Relaxed structures: Pm-3m SrTiO3(100) on F-43m ZnS(100)

2 cells of SrTiO3(100) on 2 of ZnS(100), with [01-1] along [001]; the film is strained by −2.7% and −2.7% in the plane and +1.9% along its normal. The learned potential PET-MAD placed the film on the substrate, for up to three pairs of terminations. DFT then relaxed up to 6 Å on each side of the interface, with the rest of the substrate held and the rest of the film rigid, and the same atoms of each slab alone.

The interface (30 O, 14 S, 10 Sr, 10 Ti and 14 Zn atoms), relaxed in r2SCAN+rVV10:
78
Lattice="3.7975 3.7975 0 -3.7975 3.7975 0 0 0 50.4" pbc="T T F"
Zn 1.893 1.901 6.687
S -0.215 1.901 6.887
S 0.205 5.699 6.883
Zn -0.002 0.001 8.274
Zn -0.002 3.801 8.274
S -1.901 3.815 9.626
S 1.896 3.783 9.624
Zn -1.898 1.899 10.964
Zn 1.899 1.901 10.985
S 0 1.899 12.308
S 0 5.696 12.308
Zn 0 0 13.65
Zn 0 3.797 13.65
S -1.899 3.798 14.993
S 1.899 3.797 14.993
Zn -1.899 1.899 16.335
Zn 1.899 1.899 16.335
S 0 1.899 17.678
S 0 5.696 17.678
Zn 0.002 3.797 19.011
Zn 3.779 3.797 19.02
S -1.901 3.795 20.339
S 1.883 3.796 20.368
Zn -1.899 1.919 21.691
Zn -1.898 5.671 21.69
S -0.013 1.737 23.072
S -0.015 5.852 23.071
Zn 0.189 3.795 23.832
O 0.402 3.797 25.756
Sr -1.518 1.867 25.921
Sr -1.528 5.704 25.91
O -3.362 3.784 25.954
O 2.281 3.501 27.834
Ti -3.399 3.789 27.785
O 0.096 1.911 27.851
Ti 0.388 3.793 27.909
O -1.482 4.102 27.858
O 0.698 5.678 27.872
O 0.403 3.788 29.84
Sr -1.5 1.893 29.892
O -3.4 3.796 29.881
Sr -1.5 5.695 29.887
O 0.399 1.895 31.844
Ti -3.398 3.793 31.844
O -1.499 3.793 31.844
Ti 0.399 3.793 31.844
O 2.298 3.793 31.844
O 0.399 5.692 31.844
Sr -1.499 1.895 33.833
O -3.398 3.793 33.833
O 0.399 3.793 33.833
Sr -1.499 5.692 33.833
O 0.399 1.895 35.822
Ti -3.398 3.793 35.822
O -1.499 3.793 35.822
Ti 0.399 3.793 35.822
O 2.298 3.793 35.822
O 0.399 5.692 35.822
Sr -1.499 1.895 37.811
O -3.398 3.793 37.811
O 0.399 3.793 37.811
Sr -1.499 5.692 37.811
O 0.409 1.896 39.788
Ti -3.405 3.79 39.767
O -1.495 3.797 39.788
Ti 0.392 3.79 39.767
O 2.302 3.797 39.788
O 0.409 5.693 39.788
O -3.395 3.793 41.766
O 0.402 3.793 41.766
Sr -1.501 1.893 41.854
Sr -1.501 5.691 41.854
Ti -3.403 3.794 43.634
Ti 0.394 3.794 43.634
O -1.491 3.792 43.746
O 2.306 3.792 43.746
O 0.41 1.893 43.75
O 0.41 5.691 43.75

The strained slab of Pm-3m SrTiO3(100) alone (30 O, 10 Sr and 10 Ti atoms), relaxed in r2SCAN+rVV10:
50
Lattice="3.7975 3.7975 0 -3.7975 3.7975 0 0 0 32" pbc="T T F"
O -3.413 3.789 7.063
O 0.386 3.792 7.063
Sr -1.515 1.895 7.187
Sr -1.516 5.691 7.188
O 0.098 1.892 9.049
Ti -3.415 3.792 9.012
Ti 0.384 3.793 9.012
O -1.513 4.078 9.05
O 2.284 3.502 9.051
O 0.674 5.689 9.051
O -3.413 3.792 11.04
O 0.385 3.791 11.04
Sr -1.514 1.894 11.088
Sr -1.515 5.69 11.088
O 0.385 1.893 13.024
Ti -3.413 3.792 13.024
O -1.514 3.792 13.024
Ti 0.385 3.792 13.024
O 2.284 3.792 13.024
O 0.385 5.691 13.024
Sr -1.514 1.893 15.013
O -3.413 3.792 15.013
O 0.385 3.792 15.013
Sr -1.514 5.691 15.013
O 0.385 1.893 17.002
Ti -3.413 3.792 17.002
O -1.514 3.792 17.002
Ti 0.385 3.792 17.002
O 2.284 3.792 17.002
O 0.385 5.691 17.002
Sr -1.514 1.893 18.991
O -3.413 3.792 18.991
O 0.385 3.792 18.991
Sr -1.514 5.691 18.991
Ti -3.42 3.789 20.947
Ti 0.378 3.789 20.947
O 0.394 1.894 20.968
O -1.51 3.796 20.968
O 2.288 3.796 20.968
O 0.394 5.692 20.968
O -3.41 3.792 22.946
O 0.388 3.792 22.946
Sr -1.516 1.892 23.034
Sr -1.516 5.69 23.034
Ti -3.418 3.793 24.814
Ti 0.38 3.793 24.814
O 0.396 1.892 24.93
O -1.506 3.79 24.926
O 2.292 3.79 24.926
O 0.396 5.689 24.93

The interface (30 O, 14 S, 10 Sr, 10 Ti and 14 Zn atoms), relaxed in r2SCAN+rVV10:
78
Lattice="3.7975 3.7975 0 -3.7975 3.7975 0 0 0 50.4" pbc="T T F"
Zn 1.893 1.901 6.757
S -0.215 1.901 6.957
S 0.205 5.699 6.953
Zn -0.002 0.001 8.344
Zn -0.002 3.801 8.344
S -1.901 3.815 9.696
S 1.896 3.783 9.694
Zn -1.898 1.899 11.034
Zn 1.899 1.901 11.055
S 0 1.899 12.377
S 0 5.696 12.377
Zn 0 0 13.72
Zn 0 3.797 13.72
S -1.899 3.798 15.063
S 1.899 3.797 15.063
Zn -1.899 1.899 16.405
Zn 1.899 1.899 16.405
S 0 1.899 17.748
S 0 5.696 17.748
Zn 0 0 19.097
Zn 0.001 3.798 19.078
S -1.884 3.797 20.424
S 1.885 3.797 20.427
Zn -1.894 1.901 21.777
Zn -1.894 5.694 21.777
S 0.004 1.698 23.119
S 0.003 5.897 23.119
Zn 0.014 3.798 23.739
O -0.062 3.798 25.682
O 1.882 1.957 25.842
O 1.882 5.639 25.842
Ti -0.076 1.841 25.863
Ti -0.076 5.754 25.863
O -3.749 3.798 25.971
Sr -1.926 3.798 27.72
Sr 1.841 3.798 27.712
O -0.028 1.979 27.777
O -0.027 5.618 27.777
O 3.505 3.798 29.719
Ti -0.035 1.905 29.775
O -1.927 2.169 29.765
O 0.245 3.798 29.794
O -1.927 5.428 29.765
Ti -0.035 5.69 29.775
O -0.028 1.899 31.748
Sr -1.927 3.798 31.748
Sr 1.871 3.798 31.748
O -0.028 5.697 31.748
Ti -0.028 1.899 33.737
O 1.871 1.899 33.737
O -0.028 3.798 33.737
O 3.77 3.798 33.737
Ti -0.028 5.697 33.737
O 1.871 5.697 33.737
O -0.028 1.899 35.725
Sr -1.927 3.798 35.725
Sr 1.871 3.798 35.725
O -0.028 5.697 35.725
Ti -0.028 1.899 37.714
O 1.871 1.899 37.714
O -0.028 3.798 37.714
O 3.77 3.798 37.714
Ti -0.028 5.697 37.714
O 1.871 5.697 37.714
O -0.028 1.898 39.684
Sr -1.925 3.798 39.653
Sr 1.873 3.798 39.653
O -0.028 5.696 39.684
Ti -0.027 1.899 41.72
O 1.871 1.897 41.68
O -0.028 3.796 41.681
O 3.769 3.796 41.681
Ti -0.027 5.697 41.72
O 1.871 5.694 41.68
Sr -1.924 3.799 43.492
Sr 1.873 3.799 43.492
O -0.029 1.897 43.662
O -0.028 5.695 43.662

The strained slab of Pm-3m SrTiO3(100) alone (30 O, 10 Sr and 10 Ti atoms), relaxed in r2SCAN+rVV10:
50
Lattice="3.7975 3.7975 0 -3.7975 3.7975 0 0 0 32" pbc="T T F"
O 1.878 1.931 7.075
O -3.78 3.796 7.073
O -0.054 3.796 7.075
O 1.878 5.658 7.074
Ti -0.031 1.902 7.179
Ti -0.03 5.7 7.179
Sr -1.925 3.799 8.935
Sr 1.872 3.799 8.933
O -0.025 1.899 9.053
O -0.024 5.697 9.053
O -1.924 2.182 11.038
O 0.256 3.799 11.037
O 3.491 3.799 11.038
O -1.924 5.416 11.037
Ti -0.027 1.9 11.056
Ti -0.027 5.698 11.056
O -0.026 1.9 13.022
Sr -1.925 3.799 13.022
Sr 1.872 3.799 13.022
O -0.026 5.698 13.022
Ti -0.026 1.9 15.011
O 1.872 1.9 15.011
O -0.026 3.799 15.011
O 3.771 3.799 15.011
Ti -0.026 5.698 15.011
O 1.872 5.698 15.011
O -0.026 1.9 17
Sr -1.925 3.799 17
Sr 1.872 3.799 17
O -0.026 5.698 17
Ti -0.026 1.9 18.989
O 1.872 1.9 18.989
O -0.026 3.799 18.989
O 3.771 3.799 18.989
Ti -0.026 5.698 18.989
O 1.872 5.698 18.989
Sr -1.923 3.799 20.928
Sr 1.874 3.799 20.928
O -0.026 1.899 20.958
O -0.027 5.697 20.958
Ti -0.025 1.9 22.994
O 1.872 1.898 22.954
O -0.027 3.797 22.955
O 3.771 3.797 22.955
Ti -0.025 5.698 22.994
O 1.872 5.695 22.954
Sr -1.923 3.8 24.766
Sr 1.875 3.8 24.766
O -0.027 1.898 24.936
O -0.027 5.696 24.936

The interface (30 O, 14 S, 10 Sr, 10 Ti and 14 Zn atoms), relaxed in r2SCAN+rVV10:
78
Lattice="3.7975 3.7975 0 -3.7975 3.7975 0 0 0 53.76" pbc="T T F"
S -0.004 1.899 7.07
Zn -0.004 0.452 8.68
Zn -0.002 3.349 8.678
S -1.901 3.801 9.941
S 1.893 3.801 9.943
Zn -1.876 5.699 11.295
Zn 1.87 5.699 11.297
S -0.003 1.899 12.623
S -0.003 5.697 12.652
Zn 0 0 13.978
Zn 0 3.797 13.978
S -1.899 3.798 15.321
S 1.899 3.797 15.321
Zn -1.899 1.899 16.664
Zn 1.899 1.899 16.664
S 0 1.899 18.006
S 0 5.696 18.006
Zn 0 0 19.349
Zn 0 3.797 19.349
S -1.9 3.797 20.704
S 1.898 3.797 20.68
Zn 1.894 1.922 22.033
Zn 1.894 5.672 22.033
S -0.006 1.899 23.391
S -0.006 5.695 23.391
Zn -3.386 3.797 24.661
Zn -0.427 3.797 24.66
S -1.905 3.798 26.262
O -0.041 3.809 28.832
O 3.643 3.808 28.827
Sr 1.797 1.895 28.918
Sr 1.797 5.699 28.919
O 0.187 1.911 30.81
O -2 3.529 30.777
Ti -0.092 3.806 30.76
Ti 3.689 3.806 30.758
O 1.798 4.108 30.845
O -0.391 5.709 30.81
Sr 1.798 1.913 32.831
O -0.112 3.808 32.809
O 3.708 3.808 32.808
Sr 1.798 5.716 32.832
O -0.101 1.913 34.778
O -2 3.812 34.778
Ti -0.101 3.812 34.778
O 1.798 3.812 34.778
Ti 3.697 3.811 34.778
O -0.101 5.71 34.778
Sr 1.798 1.913 36.767
O -0.101 3.812 36.767
O 3.697 3.811 36.767
Sr 1.798 5.71 36.767
O -0.101 1.913 38.755
O -2 3.812 38.755
Ti -0.101 3.812 38.755
O 1.798 3.812 38.755
Ti 3.697 3.811 38.755
O -0.101 5.71 38.755
Sr 1.798 1.913 40.744
O -0.101 3.812 40.744
O 3.697 3.811 40.744
Sr 1.798 5.71 40.744
O -0.092 1.914 42.721
O -1.996 3.815 42.722
Ti -0.108 3.809 42.7
O 1.802 3.815 42.722
Ti 3.689 3.809 42.7
O -0.092 5.712 42.721
O -0.098 3.811 44.7
O 3.699 3.811 44.7
Sr 1.796 1.912 44.788
Sr 1.796 5.709 44.788
Ti -0.106 3.812 46.568
Ti 3.692 3.812 46.568
O -0.09 1.911 46.684
O -1.992 3.81 46.679
O 1.806 3.81 46.679
O -0.09 5.709 46.684
